Relaxed surfaces of SrPd3Ti4O12 (Im-3)

Miller indices refer to the conventional cell with roughly a = 7.5 Å. A slab's termination, or an adsorbate's site, needn't be the most stable one. Unless it was free, the lattice is the bulk crystal's, which may come from another functional.

A (110) slab (24 O, 6 Pd, 2 Sr and 8 Ti atoms), relaxed in r2SCAN with the first 16 atoms held:
40
Lattice="6.524 0 0 -2.1747 6.1508 0 0 0 25.4372" pbc="T T F"
O 2.678 2.72 11.217
Ti 1.087 1.538 11.33
Pd 4.349 1.538 11.33
Pd 0 4.613 11.33
Ti 3.262 4.613 11.33
O 6.021 0.356 11.444
O 2.082 0.202 12.41
O 4.853 4.12 12.41
O 0.503 2.386 13.027
O 2.267 4.881 13.027
O 4.442 1.472 13.377
Sr 0 0 13.994
Ti 3.262 0 13.994
Ti -1.087 3.075 13.994
Pd 2.175 3.075 13.994
O -0.093 4.679 14.61
O -0.206 2.005 7.759
O 2.391 5.677 7.759
O -0.015 4.624 8.261
Sr 2.073 3.148 8.439
Pd 6.307 0.153 8.583
Ti -1.015 3.129 8.9
Ti 1.061 6.064 8.9
O 4.056 1.745 9.238
O 1.509 0.834 9.538
O 4.066 4.45 9.538
O 0.126 2.906 10.339
O 1.652 5.064 10.339
O 2.067 1.303 14.941
O 3.81 3.767 14.941
O -0.473 2.06 15.603
O 2.25 5.911 15.603
Pd 4.416 1.49 16.637
Ti 1.282 1.632 16.606
Ti 3.238 4.398 16.606
O -1.913 5.966 16.906
O 1.605 3.478 17.112
Pd -0.325 4.843 17.223
O 2.634 0.73 17.458
O 4.539 3.424 17.458

A (100) slab (36 O, 9 Pd, 3 Sr and 12 Ti atoms), relaxed in r2SCAN with the first 24 atoms held:
60
Lattice="7.5332 0 0 0 7.5332 0 0 0 26.6998" pbc="T T F"
Ti 1.883 1.883 11.467
Ti 5.65 1.883 11.467
Ti 1.883 5.65 11.467
Ti 5.65 5.65 11.467
O 1.367 0 11.822
O 6.166 0 11.822
O 3.767 1.528 11.983
O 3.767 6.006 11.983
Pd 0 0 13.35
Pd 3.767 0 13.35
O 1.528 2.399 13.35
O 6.006 2.399 13.35
Pd 0 3.767 13.35
Sr 3.767 3.767 13.35
O 1.528 5.134 13.35
O 6.006 5.134 13.35
O 3.767 1.528 14.717
O 3.767 6.006 14.717
O 1.367 0 14.878
O 6.166 0 14.878
Ti 1.883 1.883 15.233
Ti 5.65 1.883 15.233
Ti 1.883 5.65 15.233
Ti 5.65 5.65 15.233
O 7.238 2.272 7.936
O 0.296 5.261 7.936
Ti 5.503 2.357 8.045
O 2.516 3.521 8.017
O 5.017 4.012 8.017
Ti 2.031 5.177 8.045
Pd 0 3.767 9.389
Sr 0 0 9.483
Pd 3.767 0 9.53
O 5.257 1.33 9.571
Pd 3.767 3.767 9.575
O 2.277 6.203 9.571
O 2.27 1.299 9.769
O 5.263 6.235 9.769
O 7.469 2.281 10.803
O 0.065 5.252 10.803
O 5.136 3.746 11.09
O 2.397 3.787 11.09
O 2.397 3.746 15.61
O 5.136 3.787 15.61
O 0.065 2.281 15.896
O 7.469 5.252 15.896
O 5.263 1.299 16.93
O 2.27 6.235 16.93
O 2.277 1.33 17.129
Pd 3.767 3.767 17.125
O 5.257 6.203 17.129
Sr 0 0 17.217
Pd 3.767 0 17.17
Pd 0 3.767 17.31
Ti 2.031 2.357 18.655
O 5.017 3.521 18.683
O 2.516 4.012 18.683
Ti 5.503 5.177 18.655
O 0.296 2.272 18.763
O 7.238 5.261 18.763

A (301) slab (60 O, 15 Pd, 5 Sr and 20 Ti atoms), relaxed in r2SCAN with the first 38 atoms held:
100
Lattice="7.5332 0 0 3.7666 11.9111 0 0 0 27.9131" pbc="T T F"
Ti 1.883 3.573 11.875
Ti 5.65 3.573 11.875
Sr 3.767 9.529 11.875
Pd 7.533 9.529 11.875
O 6.166 5.472 12.134
O 8.901 5.472 12.134
O 7.533 3.073 12.252
O 6.006 10.826 12.308
O 9.061 10.826 12.308
O 3.767 6.972 12.464
Pd 3.767 1.191 13.066
Pd 7.533 1.191 13.066
Ti 5.65 7.147 13.066
Ti 9.417 7.147 13.066
O 7.533 7.321 13.668
O 2.239 3.467 13.825
O 5.294 3.467 13.825
O 3.767 11.22 13.88
O 5.134 8.821 13.999
O 9.933 8.821 13.999
Pd 3.767 4.764 14.258
Sr 7.533 4.764 14.258
Ti 5.65 10.72 14.258
Ti 9.417 10.72 14.258
O 2.399 0.708 14.516
O 5.134 0.708 14.516
O 7.533 10.219 14.635
O 2.239 6.062 14.69
O 5.294 6.062 14.69
O 7.533 2.208 14.847
Ti 1.883 2.382 15.449
Ti 5.65 2.382 15.449
Pd 3.767 8.338 15.449
Pd 7.533 8.338 15.449
O 3.767 2.556 16.051
O 5.294 10.614 16.207
O 9.772 10.614 16.207
O 7.533 6.456 16.263
O 7.533 4.753 7.605
O 3.767 4.636 8.099
Ti 1.727 4.849 8.414
Ti 5.806 4.849 8.414
O 7.533 8.563 8.936
Pd 3.767 11.348 8.926
O 1.423 0.906 9.005
O 6.11 0.906 9.005
Sr 3.767 2.292 9.329
Pd 7.533 2.301 9.316
O 5.979 6.389 9.266
O 9.088 6.389 9.266
Ti 5.799 8.416 9.607
Ti 9.267 8.416 9.607
O 5.266 10.179 9.588
O 9.8 10.179 9.588
O 1.566 3.602 9.722
O 5.967 3.602 9.722
O 3.767 7.913 9.652
O 7.533 11.861 10.13
Pd 3.767 6.045 10.52
Ti 1.99 0.036 10.742
Ti 5.544 0.036 10.742
Pd 7.533 5.91 10.678
O 7.533 0.176 11.329
O 3.767 4.108 11.301
O 6.029 8.254 11.407
O 9.037 8.254 11.407
O 2.403 1.726 11.544
O 5.13 1.726 11.544
O 1.406 4.04 16.341
O 6.127 4.04 16.341
Pd 3.767 11.859 16.579
Sr 7.533 11.853 16.722
Ti 1.886 5.961 16.855
Ti 5.647 5.961 16.855
O 5.116 7.828 16.877
O 9.951 7.828 16.877
O 1.528 1.253 17.036
O 6.006 1.253 17.036
O 7.533 9.386 17.275
O 3.767 5.357 17.386
Pd 7.533 3.664 17.723
Ti 5.719 9.39 18.08
Ti 9.347 9.39 18.08
Pd 3.767 3.505 18.402
O 3.767 9.372 18.445
O 6.06 5.972 18.586
O 9.007 5.972 18.586
Ti 1.764 1.377 18.886
Ti 5.769 1.377 18.886
O 1.698 3.192 18.879
O 5.836 3.192 18.879
O 5.801 11.231 18.918
O 9.265 11.231 18.918
O 3.767 1.569 19.041
Pd 7.533 7.175 19.14
Pd 3.767 11.175 19.195
Sr 3.767 7.011 19.305
O 6.007 8.428 19.525
O 9.059 8.428 19.525
O 7.533 1.202 19.723

A (211) slab (48 O, 12 Pd, 4 Sr and 16 Ti atoms), relaxed in r2SCAN with the first 31 atoms held:
80
Lattice="6.524 0 0 0 10.6536 0 0 0 28.5932" pbc="T T F"
O 2.678 1.583 12.023
O 2.082 4.36 12.248
Ti 1.087 2.663 12.515
Pd 4.349 2.663 12.515
O 4.442 5.943 12.45
Ti 1.087 7.99 12.515
Pd 4.349 7.99 12.515
O 4.257 10.037 12.581
O 0.093 0.967 12.783
O 6.021 3.744 13.008
O 0.503 6.294 13.364
O 2.678 8.104 13.697
O 0.093 9.07 13.851
Sr 2.175 0 14.053
Ti 5.437 0 14.053
Pd 2.175 5.327 14.053
Ti 5.437 5.327 14.053
O 4.257 1.583 14.256
O 1.671 2.55 14.409
O 3.846 4.36 14.742
O 4.853 6.91 15.098
O 4.257 9.687 15.323
O 0.093 0.616 15.525
Pd 0 2.663 15.591
Ti 3.262 2.663 15.591
Pd 0 7.99 15.591
Ti 3.262 7.99 15.591
O 6.431 4.71 15.656
O 2.267 6.294 15.859
O 1.671 9.07 16.084
O 2.678 0.967 16.439
O 1.822 9.579 7.555
Sr 4.086 0.134 7.834
O 6.26 1.459 8.037
O 3.921 2.613 8.365
Ti 0.875 0.115 8.521
O 0.21 7.234 8.824
Pd 1.929 8.155 9.21
O 6.083 9.723 9.248
Pd 2.189 2.784 9.418
O 2.32 0.774 9.491
O 2.161 4.746 9.534
Ti 5.254 2.474 9.561
O 4.413 6.342 9.743
Ti 5.325 7.908 9.681
O 3.648 9.124 9.708
O 4.762 0.895 10.365
O 0.497 2.827 10.551
O 4.498 3.775 10.759
Sr 0.035 5.311 10.847
Ti 3.205 5.378 10.819
O 1.982 7.041 11.037
Ti 3.194 10.523 11.028
Pd 6.42 10.65 11.031
O 6.002 7.881 11.414
O 1.595 9.717 11.669
O 4.875 2.828 16.716
O 2.361 3.738 16.948
Ti 1.088 5.107 17.116
Sr 4.386 5.338 17.088
Pd 4.321 0.067 17.178
O 6.473 6.867 17.298
Ti 1.168 10.624 17.361
O 3.909 7.879 17.533
O 5.955 9.757 17.925
O 0.698 1.619 18.412
Ti 5.557 2.536 18.417
O 6.5 4.298 18.363
O 2.353 5.901 18.531
Ti 5.66 7.999 18.474
O 2.074 9.855 18.625
Pd 2.249 7.909 18.712
O 4.308 1.271 18.825
Pd 2.414 2.652 18.879
O 3.994 3.791 19.379
O 4.853 6.613 19.803
O 0.555 7.881 19.791
Ti 3.32 5.469 20.015
Pd 0.176 6.094 20.563
O 2.017 5.587 21.185

A (321) slab (72 O, 18 Pd, 6 Sr and 24 Ti atoms), relaxed in r2SCAN with the first 50 atoms held:
120
Lattice="6.524 0 0 -2.1747 16.2736 0 0 0 29.1599" pbc="T T F"
O 4.257 13.922 11.96
O 4.853 6.862 12.077
O 6.021 2.989 12.396
O 2.267 7.783 12.411
O 0.093 15.438 12.458
O 1.671 13.173 12.59
Pd 2.175 1.162 12.909
Ti 5.437 1.162 12.909
Ti 1.087 9.299 12.909
Sr 4.349 9.299 12.909
O 0.503 5.426 13.227
O 2.082 3.16 13.36
O -0.093 10.816 13.407
O 2.678 15.61 13.421
O 3.846 11.736 13.74
O 4.442 4.677 13.858
Pd 2.175 6.393 13.915
Ti 5.437 6.393 13.915
Ti 1.087 14.53 13.915
Pd 4.349 14.53 13.915
O -0.093 8.11 13.973
O 0.503 1.05 14.091
O 4.442 1.971 14.424
O -0.503 13.45 14.409
O 2.267 9.626 14.471
O 3.846 7.361 14.603
Sr 0 3.487 14.922
Ti 3.262 3.487 14.922
Ti -1.087 11.624 14.922
Pd 2.175 11.624 14.922
O 0.503 15.887 15.241
O 2.082 5.004 15.42
O 4.853 9.798 15.435
O 2.082 13.622 15.373
O -0.503 5.924 15.753
Ti 1.087 0.581 15.929
Pd 4.349 0.581 15.929
Pd 0 8.718 15.929
Ti 3.262 8.718 15.929
O 4.442 15.138 15.871
O 2.082 2.298 15.986
O 0.503 11.512 16.104
O 1.671 7.638 16.423
O 4.442 12.432 16.437
O 4.442 3.814 16.484
O 6.021 1.549 16.617
Ti 1.087 5.812 16.935
Pd 4.349 5.812 16.935
Sr 0 13.949 16.935
Ti 3.262 13.949 16.935
O -0.366 12.78 7.987
O 4.066 10.648 8.748
Pd 4.294 12.688 8.893
O 4.468 1.005 9.144
O 0.508 10.394 9.19
Ti 0.691 12.304 9.253
Pd 2.464 9.359 9.4
O 4.383 14.624 9.367
Pd 6.044 1.947 9.747
O 2.181 0.146 9.92
O 1.7 7.507 9.862
Ti -1.187 9.947 9.889
O 2.554 12.631 9.932
Ti 3.105 1.791 10.145
O 4.436 3.265 10.056
O 4.112 8.425 10.059
O 1.408 2.78 10.307
O 0.08 13.563 10.491
O 0.132 5.207 10.559
Sr 2.155 15.161 10.628
Ti -1.179 15.234 10.744
Pd -0.023 7.13 10.892
Ti 3.074 6.919 10.979
O 4.867 11.215 11.234
O 2.765 5.126 11.278
O 6.294 0.36 11.365
O -0.107 9.051 11.427
Ti 1.005 4.12 11.6
O 3.811 1.275 11.814
Ti 3.173 12.215 11.806
Pd 4.411 4.052 11.856
Pd -0.004 12.206 11.932
O 2.298 10.522 11.986
O 4.229 7.771 17.333
O 2.767 10.034 17.427
O 0.583 3.981 17.475
O 2.094 15.416 17.483
Ti 1.176 11.107 17.723
O 1.736 0.084 17.825
Pd 2.32 2.923 17.906
Ti 5.406 2.918 17.891
O 0.289 9.288 18.032
O 2.084 12.673 17.969
O 2.73 5.761 18.069
Pd 4.458 10.991 18.062
O 3.945 1.805 18.438
O 4.494 14.211 18.468
O 0.299 6.575 18.652
Ti 5.412 8.106 18.709
O -0.375 11.874 18.806
Pd -2.105 16.166 18.962
Ti 1.081 16.192 19.15
Sr 2.278 8.155 19.18
O -0.071 1.857 19.287
O 4.505 9.516 19.421
O 5.134 4.189 19.473
Ti 3.498 5.396 19.716
O 2.696 3.545 19.827
Ti -1.106 13.341 19.814
O 0.425 14.49 19.802
O 4.471 6.95 19.917
Pd 0.329 5.086 20.14
O 2.74 16.05 20.054
Ti 1.364 2.404 20.343
Pd 2.342 13.895 20.466
O 2.508 0.966 20.648
O 2.079 5.949 20.685
Sr 4.672 2.21 20.964
O 4.21 13.256 21.049
O 0.422 3.389 21.493
